Relaxed crystal structures

Sr2GaPbN (P21/m), relaxed in r2SCAN+rVV10:
{"group": "P2_1/m", "cell": {"a": 7.1, "b": 4.262, "c": 9.02, "beta": 109.19}, "sites": [["Sr", "2e", 0.1961, 0.25, 0.4682], ["Sr", "2e", 0.1971, 0.25, 0.8682], ["Ga", "2e", 0.549, 0.25, 0.264], ["Pb", "2e", 0.6908, 0.25, 0.8038], ["N", "2e", 0.8284, 0.25, 0.3347]]}

Sr4ZnPbN2 (Cmmm), relaxed in r2SCAN+rVV10:
{"group": "Cmmm", "cell": {"a": 5.596, "b": 12.72, "c": 5.532}, "sites": [["Zn", "2a", 0, 0, 0], ["Pb", "2c", 0.5, 0, 0.5], ["N", "4i", 0, 0.149, 0], ["Sr", "4i", 0, 0.3467, 0], ["Sr", "4j", 0, 0.1396, 0.5]]}

Sr5PbGaN3 (Pnma), relaxed in r2SCAN+rVV10:
{"group": "Pnma", "cell": {"a": 7.063, "b": 5.504, "c": 23.962}, "sites": [["Ga", "4c", 0.1173, 0.25, 0.0901], ["N", "4c", 0.8928, 0.25, 0.0395], ["N", "4c", 0.3511, 0.25, 0.0436], ["N", "4c", 1.0483, 0.25, 0.1663], ["Sr", "4c", 0.3223, 0.25, 0.241], ["Sr", "4c", 0.6508, 0.25, 0.116], ["Sr", "4c", 1.0551, 0.75, 0.1814], ["Sr", "4c", 0.3766, 0.75, 0.0334], ["Sr", "4c", 0.8735, 0.75, 0.0356], ["Pb", "4c", 0.56, 0.75, 0.1809]]}

Sr7Pb2B2N4 (P4/nmm), relaxed in r2SCAN+rVV10:
{"group": "P4/nmm", "origin": 2, "cell": {"a": 7.908, "c": 11.612}, "sites": [["Pb", "2a", 0.75, 0.25, 0], ["Pb", "2c", 0.25, 0.25, 0.6521], ["Sr", "8j", 0.9918, 0.9918, 0.1791], ["Sr", "4e", 0, 0, 0.5], ["Sr", "2c", 0.25, 0.25, 0.3475], ["B", "4f", 0.75, 0.25, 0.3399], ["N", "8i", 0.25, 0.5774, 0.342]]}

Sr5PbB2N4 (I4/mmm), relaxed in r2SCAN+rVV10:
{"group": "I4/mmm", "cell": {"a": 7.994, "c": 7.269}, "sites": [["Sr", "8f", 0.25, 0.25, 0.25], ["Sr", "2a", 0, 0, 0], ["Pb", "2b", 0, 0, 0.5], ["B", "4c", 0, 0.5, 0], ["N", "8i", 0.3294, 0, 0]]}

Sr11Pb4W3N12 (R3), relaxed in r2SCAN+rVV10:
{"group": "R3", "cell": {"a": 12.261, "c": 15.164}, "sites": [["W", "9b", 0.6711, 0.8291, 0.3333], ["N", "9b", 0.6285, 0.9259, 0.4044], ["N", "9b", 0.8064, 0.8311, 0.3947], ["N", "9b", 0.5228, 0.6687, 0.3244], ["N", "9b", 0.7262, 0.9143, 0.2259], ["Pb", "3a", 0, 0, 0.0949], ["Pb", "9b", 0.1623, 0.0658, 0.9306], ["Sr", "3a", 0, 0, 0.3073], ["Sr", "9b", 0.4417, 0.2617, 0.8707], ["Sr", "3a", 0, 0, 0.7243], ["Sr", "9b", 0.6787, 0.861, 0.0645], ["Sr", "9b", 0.3458, 0.162, 0.1216]]}

Sr4PbTaN3 (P21), relaxed in r2SCAN:
{"group": "P2_1", "cell": {"a": 6.695, "b": 5.821, "c": 13.14, "beta": 106.78}, "sites": [["Ta", "2a", 0.9603, 0.25, 0.0755], ["N", "2a", 0.9876, 0.9196, 0.0465], ["N", "2a", 0.1619, 0.321, 0.2107], ["N", "2a", 0.6793, 0.3045, 0.0767], ["Sr", "2a", 0.1902, 0.7685, 0.2312], ["Sr", "2a", 0.6492, 0.757, 0.0684], ["Sr", "2a", 0.5545, 0.2849, 0.2399], ["Sr", "2a", 1.0954, 0.2852, 0.3982], ["Pb", "2a", 0.7571, 0.7896, 0.3384]]}

Sr7Pb2Ta2N6 (C2), relaxed in r2SCAN:
{"group": "C2", "cell": {"a": 20.722, "b": 5.762, "c": 6.794, "beta": 95.94}, "sites": [["Ta", "4c", 0.2041, 0.25, 0.0649], ["N", "4c", 0.2207, 0.9156, 0.0318], ["N", "4c", 0.1236, 0.3186, 0.9059], ["N", "4c", 0.2022, 0.3057, 0.3446], ["Sr", "4c", 0.1084, 0.771, 0.8896], ["Sr", "4c", 0.2108, 0.7609, 0.3759], ["Sr", "4c", 0.1009, 0.2875, 0.5249], ["Sr", "2a", 0, 0.2872, 0], ["Pb", "4c", 0.0451, 0.7902, 0.3339]]}

Sr7Pb2V2N6 (C2/m), relaxed in r2SCAN+rVV10:
{"group": "C2/m", "cell": {"a": 19.894, "b": 5.629, "c": 6.668, "beta": 94.06}, "sites": [["Sr", "2a", 0, 0, 0], ["Sr", "4i", 0.095, 0, 0.5207], ["Sr", "4i", 0.2761, 0, 0.6654], ["Sr", "4i", 0.3681, 0, 0.1232], ["Pb", "4i", 0.461, 0, 0.6891], ["V", "4i", 0.1992, 0, 0.0751], ["N", "4e", 0.25, 0.25, 0], ["N", "4i", 0.1239, 0, 0.9119], ["N", "4i", 0.2006, 0, 0.3468]]}

Sr7Pb2Nb2N6 (C2), relaxed in r2SCAN:
{"group": "C2", "cell": {"a": 20.737, "b": 5.756, "c": 6.796, "beta": 95.99}, "sites": [["Nb", "4c", 0.2039, 0.25, 0.065], ["N", "4c", 0.2201, 0.9139, 0.033], ["N", "4c", 0.1236, 0.3176, 0.9062], ["N", "4c", 0.2021, 0.3058, 0.3443], ["Sr", "4c", 0.1088, 0.7718, 0.8898], ["Sr", "4c", 0.2106, 0.7619, 0.3758], ["Sr", "4c", 0.1008, 0.2877, 0.5249], ["Sr", "2a", 0, 0.2875, 0], ["Pb", "4c", 0.0449, 0.7903, 0.3337]]}

Sr7Pb2Ta2N6 (C2), relaxed in r2SCAN+rVV10:
{"group": "C2", "cell": {"a": 20.652, "b": 5.732, "c": 6.775, "beta": 95.76}, "sites": [["Ta", "4c", 0.2039, 0.25, 0.0649], ["N", "4c", 0.2204, 0.9142, 0.0322], ["N", "4c", 0.1233, 0.3178, 0.9054], ["N", "4c", 0.202, 0.3052, 0.3453], ["Sr", "4c", 0.1084, 0.772, 0.8891], ["Sr", "4c", 0.2106, 0.762, 0.3768], ["Sr", "4c", 0.1003, 0.2876, 0.5251], ["Sr", "2a", 0, 0.2874, 0], ["Pb", "4c", 0.0448, 0.7902, 0.3329]]}

Sr7Pb2Ta2N6 (C2), relaxed in r2SCANh:
{"group": "C2", "cell": {"a": 20.7, "b": 5.752, "c": 6.79, "beta": 95.97}, "sites": [["Ta", "4c", 0.2042, 0.25, 0.0649], ["N", "4c", 0.2208, 0.9157, 0.0319], ["N", "4c", 0.1238, 0.3179, 0.9061], ["N", "4c", 0.2023, 0.3054, 0.3439], ["Sr", "4c", 0.1083, 0.7714, 0.8904], ["Sr", "4c", 0.2108, 0.7616, 0.3758], ["Sr", "4c", 0.1009, 0.2876, 0.5251], ["Sr", "2a", 0, 0.2872, 0], ["Pb", "4c", 0.045, 0.7902, 0.3346]]}

Sr7Pb2Ta2N6 (C2/c), relaxed in r2SCAN+rVV10:
{"group": "C2/c", "cell": {"a": 5.991, "b": 10.963, "c": 26.253, "beta": 91.77}, "sites": [["Ta", "8f", 0.7857, 0.5118, 0.2875], ["N", "4e", 0, 0.404, 0.25], ["N", "4e", 0, 1.0555, 0.25], ["N", "8f", 0.9238, 0.6449, 0.3231], ["N", "8f", 0.6976, 0.4122, 0.3409], ["Sr", "8f", 0.6819, 0.7061, 0.1796], ["Sr", "8f", 0.6892, 0.3594, 0.1689], ["Sr", "8f", 0.8043, 0.5415, 0.4153], ["Sr", "4c", 0.25, 0.25, 0], ["Pb", "8f", 0.2399, 0.3477, 0.454]]}
